Relaxed structures from a DFT study of these cases:
- Al in place of one Ti atom 1.0 Å below the Si-terminated C54-TiSi2(111) surface; axes a < b < c
- Al in place of one Ti atom 1.8 Å below the Si-terminated C54-TiSi2(111) surface; axes a < b < c
- Al in place of one Ti atom 4.7 Å below the Si-terminated C54-TiSi2(111) surface; axes a < b < c

They can include metastable forms, forms that only their symmetry keeps from distorting, and reference structures, such as a clean host or a free molecule. Many lattices were held, and may come from another functional. Learned potentials proposed many of the starting structures, and made any amorphous part.

A slab (1 Al, 36 Si and 17 Ti atoms), relaxed in rev-vdW-DF2 with the first 15 atoms held:
54
Lattice="7.6399 0 0 -3.5942 8.9087 0 0 0 24.4" pbc="T T F"
Si 1.923 2.756 5.5
Si -1.822 5.725 5.5
Si 2.073 8.695 5.5
Si 4.988 2.775 6.434
Si 1.243 5.744 6.434
Si -2.502 8.714 6.434
Ti 3.425 0.784 6.756
Ti -0.319 3.754 6.756
Ti 3.576 6.724 6.756
Ti 6.49 0.804 7.689
Ti 2.746 3.773 7.689
Ti -0.999 6.743 7.689
Si 1.183 1.783 8.011
Si 5.079 4.752 8.011
Si 1.334 7.722 8.011
Si 4.261 1.836 8.928
Si 0.516 4.797 8.924
Si 4.41 7.772 8.926
Si -1.104 2.861 9.211
Si 2.788 5.832 9.208
Si -0.945 8.804 9.216
Si 1.949 2.857 10.132
Si -1.793 5.823 10.133
Si 2.095 8.8 10.139
Ti 0.389 0.864 10.52
Ti 4.281 3.847 10.505
Ti 0.541 6.798 10.499
Ti 3.441 0.91 11.45
Ti -0.31 3.875 11.415
Ti 3.581 6.849 11.416
Si 5.798 1.83 11.737
Si 2.033 4.81 11.707
Si -1.717 7.784 11.684
Si 1.252 1.96 12.642
Si 5.133 4.932 12.692
Si 1.422 7.828 12.697
Si 3.514 2.958 13.012
Si -0.206 5.893 13.011
Si 3.659 8.887 12.99
Si -1.153 3.099 13.704
Si 2.823 5.911 13.735
Si -0.805 8.772 13.703
Ti 4.991 1.01 14.298
Ti 1.275 3.897 14.354
Ti -2.454 6.953 14.38
Al 0.705 1.139 15.145
Ti 4.449 4.086 15.117
Ti 0.725 6.988 15.129
Si 3.034 8.218 15.403
Si -0.871 5.146 15.544
Si 2.942 2.236 15.658
Si -1.022 2.788 16.056
Si 2.937 5.905 16.097
Si -0.688 8.853 16.102

A slab (1 Al, 36 Si and 17 Ti atoms), relaxed in rev-vdW-DF2 with the first 15 atoms held:
54
Lattice="7.6399 0 0 -3.5942 8.9087 0 0 0 24.4" pbc="T T F"
Si 1.923 2.756 5.5
Si -1.822 5.725 5.5
Si 2.073 8.695 5.5
Si 4.988 2.775 6.434
Si 1.243 5.744 6.434
Si -2.502 8.714 6.434
Ti 3.425 0.784 6.756
Ti -0.319 3.754 6.756
Ti 3.576 6.724 6.756
Ti 6.49 0.804 7.689
Ti 2.746 3.773 7.689
Ti -0.999 6.743 7.689
Si 1.183 1.783 8.011
Si 5.079 4.752 8.011
Si 1.334 7.722 8.011
Si 4.255 1.835 8.927
Si 0.51 4.795 8.933
Si 4.416 7.765 8.928
Si -1.102 2.857 9.22
Si 2.79 5.826 9.217
Si -0.948 8.792 9.215
Si 1.947 2.868 10.141
Si -1.806 5.833 10.146
Si 2.107 8.788 10.125
Ti 0.405 0.864 10.517
Ti 4.292 3.833 10.526
Ti 0.545 6.8 10.514
Ti 3.435 0.919 11.405
Ti -0.317 3.872 11.436
Ti 3.573 6.87 11.416
Si 5.8 1.827 11.674
Si -1.713 7.776 11.741
Si 2.047 4.808 11.758
Si 1.282 1.927 12.725
Si 5.161 4.877 12.736
Si 1.374 7.944 12.71
Si 3.496 2.986 12.995
Si -0.21 5.932 12.999
Si 3.74 8.881 12.994
Si 2.822 6.015 13.748
Si -0.859 8.898 13.735
Si -1.05 2.929 13.768
Ti -2.452 6.917 14.338
Ti 1.295 3.971 14.356
Al 5.046 1.093 14.998
Ti 0.577 1.053 15.146
Ti 0.701 7.082 15.13
Ti 4.472 3.977 15.164
Si -0.886 5.202 15.534
Si 3.061 8.062 15.575
Si 2.765 2.243 15.679
Si 2.827 5.712 16.102
Si -0.983 8.717 16.128
Si -0.842 2.932 16.172

A slab (1 Al, 36 Si and 17 Ti atoms), relaxed in rev-vdW-DF2 with the first 15 atoms held:
54
Lattice="7.6399 0 0 -3.5942 8.9087 0 0 0 24.4" pbc="T T F"
Si 1.923 2.756 5.5
Si -1.822 5.725 5.5
Si 2.073 8.695 5.5
Si 4.988 2.775 6.434
Si 1.243 5.744 6.434
Si -2.502 8.714 6.434
Ti 3.425 0.784 6.756
Ti -0.319 3.754 6.756
Ti 3.576 6.724 6.756
Ti 6.49 0.804 7.689
Ti 2.746 3.773 7.689
Ti -0.999 6.743 7.689
Si 1.183 1.783 8.011
Si 5.079 4.752 8.011
Si 1.334 7.722 8.011
Si 4.301 1.884 8.844
Si 0.52 4.818 8.929
Si 4.419 7.755 8.937
Si -0.988 8.809 9.139
Si -1.082 2.866 9.224
Si 2.808 5.824 9.226
Si 1.881 2.959 10.095
Si -1.802 5.839 10.145
Si 2.177 8.762 10.116
Ti 0.412 0.88 10.514
Ti 4.298 3.804 10.53
Ti 0.557 6.832 10.53
Al 3.416 0.952 11.31
Ti -0.288 3.913 11.422
Ti 3.622 6.85 11.428
Si 5.835 1.84 11.779
Si 2.073 4.814 11.758
Si -1.674 7.753 11.777
Si 1.202 1.959 12.728
Si 5.19 4.898 12.729
Si 1.484 7.811 12.766
Si 3.552 2.995 13.009
Si -0.187 5.929 13.014
Si 3.703 8.885 12.988
Si 2.785 0.006 13.833
Si -1.004 3.016 13.76
Si 2.909 5.941 13.775
Ti 5.119 0.996 14.392
Ti 1.352 3.947 14.395
Ti -2.39 6.941 14.36
Ti 0.559 1.018 15.121
Ti 4.454 4.002 15.157
Ti 0.696 6.992 15.161
Si 2.879 2.068 15.483
Si -0.874 5.099 15.53
Si 3.023 8.037 15.512
Si -1.018 2.757 16.107
Si 2.832 5.707 16.13
Si -0.958 8.645 16.207
